Relaxed structures: Pm-3m LaZn(110) on P-4m2 CdZnTe2(100) [zincblende (110)]

3 cells of LaZn(110) on 2 of CdZnTe2(100), with [1-11] along [001]; the film is strained by −1.4% and −3.2% in the plane and +2.6% along its normal. The learned potential PET-MAD placed the film on the substrate, for up to three pairs of terminations. DFT then relaxed up to 6 Å on each side of the interface, with the rest of the substrate held and the rest of the film rigid, and the same atoms of each slab alone.

The interface (10 Cd, 15 La, 20 Te and 25 Zn atoms), relaxed in r2SCAN+rVV10:
70
Lattice="0 6.3806 0 -8.861 0 0 0 0 48" pbc="T T F"
Te -4.432 1.645 7.229
Te -0.002 1.645 7.229
Zn -6.649 2.778 8.018
Zn -2.219 2.778 8.018
Cd -8.86 0.088 9.573
Cd -4.429 0.088 9.573
Te -6.646 4.718 9.743
Te -2.216 4.718 9.743
Te -4.431 1.727 11.898
Te 0 1.727 11.898
Zn -6.646 3.19 11.898
Zn -2.215 3.19 11.898
Cd -4.431 0 14.113
Cd 0 0 14.113
Te -6.646 4.653 14.113
Te -2.215 4.653 14.113
Te -4.431 1.727 16.328
Te 0 1.727 16.328
Zn -6.646 3.19 16.328
Zn -2.215 3.19 16.328
Cd -4.431 0 18.544
Cd 0 0 18.544
Te -6.646 4.653 18.544
Te -2.215 4.653 18.544
Te -4.431 1.727 20.759
Te 0 1.727 20.759
Zn -6.646 3.19 20.759
Zn -2.215 3.19 20.759
Te -6.631 4.737 22.85
Cd -4.368 0.025 23.005
Cd -0.028 0.016 23.001
Te -2.204 4.646 23.01
Zn -6.67 3.101 24.876
Te -4.393 1.766 25.209
Te -0.043 1.691 25.293
Zn -2.159 3.294 25.3
Te -6.77 4.791 26.927
Cd -5.027 0.568 27.725
Te -2.3 4.644 27.697
Cd -7.802 2.161 27.955
La -2.097 1.365 29.233
La -5.042 3.704 29.58
La -8.038 5.595 29.719
Zn -4.959 0.549 30.338
Zn -1.989 4.405 30.417
Zn -8.244 2.451 30.495
Zn -3.526 2.326 32.004
Zn -0.816 0.43 32.097
Zn -6.609 4.415 32.365
La -3.651 5.596 32.757
La -6.573 1.273 32.861
La -0.716 3.493 32.897
Zn -5.112 0.276 35.398
La -2.158 1.339 35.398
Zn -8.065 2.402 35.398
La -5.112 3.466 35.398
Zn -2.158 4.529 35.398
La -8.065 5.593 35.398
La -6.574 1.343 37.984
La -0.667 3.47 37.984
La -3.62 5.597 37.984
Zn -0.666 0.288 38.244
Zn -3.62 2.414 38.244
Zn -6.574 4.541 38.244
Zn -5.104 0.279 40.564
Zn -8.057 2.406 40.564
Zn -2.15 4.533 40.564
La -2.154 1.345 40.8
La -5.107 3.472 40.8
La -8.061 5.599 40.8

The strained slab of Pm-3m LaZn(110) alone (15 La and 15 Zn atoms), relaxed in r2SCAN+rVV10:
30
Lattice="0 6.3806 0 -8.861 0 0 0 0 24" pbc="T T F"
La -2.137 1.364 6.585
La -5.091 3.487 6.588
La -8.046 5.625 6.591
Zn -5.087 0.296 6.879
Zn -8.051 2.436 6.883
Zn -2.137 4.553 6.876
Zn -0.663 0.317 9.119
Zn -3.609 2.427 9.117
Zn -6.566 4.559 9.116
La -6.568 1.369 9.409
La -0.663 3.504 9.413
La -3.614 5.618 9.411
Zn -5.1 0.294 11.994
La -2.146 1.357 11.994
Zn -8.054 2.421 11.994
La -5.1 3.484 11.994
Zn -2.146 4.548 11.994
La -8.054 5.611 11.994
La -6.562 1.362 14.581
La -0.655 3.489 14.581
La -3.609 5.616 14.581
Zn -0.655 0.306 14.84
Zn -3.608 2.433 14.84
Zn -6.562 4.56 14.84
Zn -5.092 0.297 17.161
Zn -8.046 2.424 17.161
Zn -2.138 4.551 17.161
La -2.142 1.364 17.397
La -5.096 3.49 17.397
La -8.049 5.617 17.397

The interface (10 Cd, 15 La, 20 Te and 25 Zn atoms), relaxed in r2SCAN+rVV10:
70
Lattice="0 6.3806 0 -8.861 0 0 0 0 48" pbc="T T F"
Te -6.65 4.465 7.321
Te -2.219 4.465 7.321
Cd -4.434 5.92 8.04
Cd -0.004 5.92 8.04
Zn -6.648 3.23 9.627
Zn -2.218 3.23 9.627
Te -4.434 1.747 9.686
Te -0.003 1.747 9.686
Cd -4.431 0 11.89
Cd 0 0 11.89
Te -6.646 4.653 11.89
Te -2.215 4.653 11.89
Te -4.431 1.727 14.105
Te 0 1.727 14.105
Zn -6.646 3.19 14.105
Zn -2.215 3.19 14.105
Cd -4.431 0 16.321
Cd 0 0 16.321
Te -6.646 4.653 16.321
Te -2.215 4.653 16.321
Te -4.431 1.727 18.536
Te 0 1.727 18.536
Zn -6.646 3.19 18.536
Zn -2.215 3.19 18.536
Cd -4.431 0 20.751
Cd 0 0 20.751
Te -6.646 4.653 20.751
Te -2.215 4.653 20.751
Te -8.84 1.744 22.924
Te -4.435 1.698 23.007
Zn -6.62 3.2 22.967
Zn -2.223 3.154 22.952
Cd -8.807 6.221 24.965
Te -2.249 4.655 25.143
Cd -4.446 0.02 25.248
Te -6.589 4.555 25.241
Te -0.153 1.693 27.107
Zn -7.089 3.456 27.732
Zn -1.804 3.945 27.673
Te -4.655 1.192 27.852
La -4.551 4.282 29.429
La -7.547 6.364 29.493
La -1.849 1.584 29.788
Zn -1.488 4.71 30.062
Zn -7.657 3.274 30.191
Zn -4.804 1.042 30.552
Zn -3.188 3.02 32.141
Zn -6.163 5.448 32.171
Zn -0.042 0.928 32.415
La -0.226 4.151 32.726
La -3.067 6.142 32.711
La -6.099 2.289 32.77
Zn -4.646 0.948 35.32
La -1.692 2.011 35.32
Zn -7.6 3.075 35.32
La -4.646 4.138 35.32
Zn -1.692 5.202 35.32
La -7.6 6.265 35.32
La -6.109 2.016 37.907
La -0.201 4.143 37.907
La -3.155 6.269 37.907
Zn -0.201 0.96 38.166
Zn -3.154 3.087 38.166
Zn -6.108 5.213 38.166
Zn -4.638 0.951 40.486
Zn -7.592 3.078 40.486
Zn -1.684 5.205 40.486
La -1.688 2.017 40.723
La -4.642 4.144 40.723
La -7.596 6.271 40.723
